Relaxed structures from a DFT study of OH adsorbed on Cu(111)

They can include metastable forms and reference structures, such as a clean host or a free molecule. Learned potentials proposed many of the starting structures, and made any amorphous part.

A slab (Cu64HO), relaxed in rev-vdW-DF2 with the first 32 atoms held:
66
Lattice="10.2041 0 0 -5.102 8.837 0 0 0 22.5" pbc="T T F"
Cu 1.276 0.736 6
Cu 3.826 0.736 6
Cu 6.378 0.736 6
Cu 8.929 0.736 6
Cu 0 2.946 6
Cu 2.551 2.946 6
Cu 5.102 2.946 6
Cu 7.653 2.946 6
Cu -1.276 5.155 6
Cu 1.275 5.155 6
Cu 3.826 5.155 6
Cu 6.378 5.155 6
Cu -2.551 7.364 6
Cu 0 7.364 6
Cu 2.551 7.364 6
Cu 5.102 7.364 6
Cu 0 0 8.083
Cu 2.551 0 8.083
Cu 5.102 0 8.083
Cu 7.653 0 8.083
Cu -1.276 2.209 8.083
Cu 1.275 2.209 8.083
Cu 3.826 2.209 8.083
Cu 6.378 2.209 8.083
Cu -2.551 4.418 8.083
Cu 0 4.418 8.083
Cu 2.551 4.418 8.083
Cu 5.102 4.418 8.083
Cu -3.827 6.628 8.083
Cu -1.276 6.628 8.083
Cu 1.276 6.628 8.083
Cu 3.826 6.628 8.083
Cu -0.03 1.486 10.139
Cu 2.522 1.49 10.149
Cu 5.076 1.487 10.144
Cu 1.249 3.702 10.139
Cu 3.799 3.701 10.14
Cu 2.522 5.913 10.133
Cu -3.857 8.114 10.14
Cu -1.301 8.116 10.144
Cu 1.252 8.114 10.133
Cu 3.793 8.115 10.133
Cu 7.622 1.508 10.171
Cu -1.312 3.703 10.17
Cu 6.36 3.704 10.173
Cu -2.579 5.896 10.173
Cu -0.046 5.901 10.171
Cu 5.09 5.899 10.171
Cu 6.331 0.733 12.2
Cu 8.906 0.735 12.2
Cu 1.241 0.756 12.213
Cu 3.788 0.759 12.213
Cu 0.006 2.942 12.174
Cu 5.029 2.943 12.177
Cu 2.517 2.966 12.213
Cu 1.266 5.175 12.2
Cu 3.765 5.178 12.204
Cu -2.585 7.429 12.177
Cu -0.02 7.406 12.2
Cu 2.516 7.385 12.206
Cu 5.051 7.406 12.204
Cu 7.613 2.865 12.26
Cu -1.226 5.229 12.26
Cu 6.256 5.225 12.264
O 7.626 4.434 13.532
H 7.641 4.426 14.504

A slab (Cu64HO), relaxed in rev-vdW-DF2 with the first 32 atoms held:
66
Lattice="10.2041 0 0 -5.102 8.837 0 0 0 22.5" pbc="T T F"
Cu 1.276 0.736 6
Cu 3.826 0.736 6
Cu 6.378 0.736 6
Cu 8.929 0.736 6
Cu 0 2.946 6
Cu 2.551 2.946 6
Cu 5.102 2.946 6
Cu 7.653 2.946 6
Cu -1.276 5.155 6
Cu 1.275 5.155 6
Cu 3.826 5.155 6
Cu 6.378 5.155 6
Cu -2.551 7.364 6
Cu 0 7.364 6
Cu 2.551 7.364 6
Cu 5.102 7.364 6
Cu 0 0 8.083
Cu 2.551 0 8.083
Cu 5.102 0 8.083
Cu 7.653 0 8.083
Cu -1.276 2.209 8.083
Cu 1.275 2.209 8.083
Cu 3.826 2.209 8.083
Cu 6.378 2.209 8.083
Cu -2.551 4.418 8.083
Cu 0 4.418 8.083
Cu 2.551 4.418 8.083
Cu 5.102 4.418 8.083
Cu -3.827 6.628 8.083
Cu -1.276 6.628 8.083
Cu 1.276 6.628 8.083
Cu 3.826 6.628 8.083
Cu -0.029 1.49 10.135
Cu 2.521 1.49 10.136
Cu -1.302 3.697 10.139
Cu 1.246 3.699 10.135
Cu 3.795 3.697 10.137
Cu 6.349 3.701 10.147
Cu -2.582 5.907 10.147
Cu 5.076 5.906 10.147
Cu -3.855 8.12 10.137
Cu 5.087 1.48 10.164
Cu 7.612 1.483 10.165
Cu -0.029 5.921 10.165
Cu 2.521 5.923 10.164
Cu -1.289 8.11 10.164
Cu 1.247 8.117 10.181
Cu 3.784 8.11 10.164
Cu 1.24 0.757 12.206
Cu 3.754 0.778 12.18
Cu 8.931 0.78 12.18
Cu -0.033 2.965 12.205
Cu 2.515 2.966 12.206
Cu 5.057 2.985 12.203
Cu 7.624 2.987 12.201
Cu 1.239 5.131 12.18
Cu -1.326 5.159 12.2
Cu 3.805 5.16 12.204
Cu 6.341 5.176 12.215
Cu -2.607 7.383 12.203
Cu 5.087 7.38 12.204
Cu 6.351 0.837 12.269
Cu -0.101 7.337 12.268
Cu 2.58 7.347 12.264
O 1.231 8.126 13.578
H 1.219 8.132 14.551
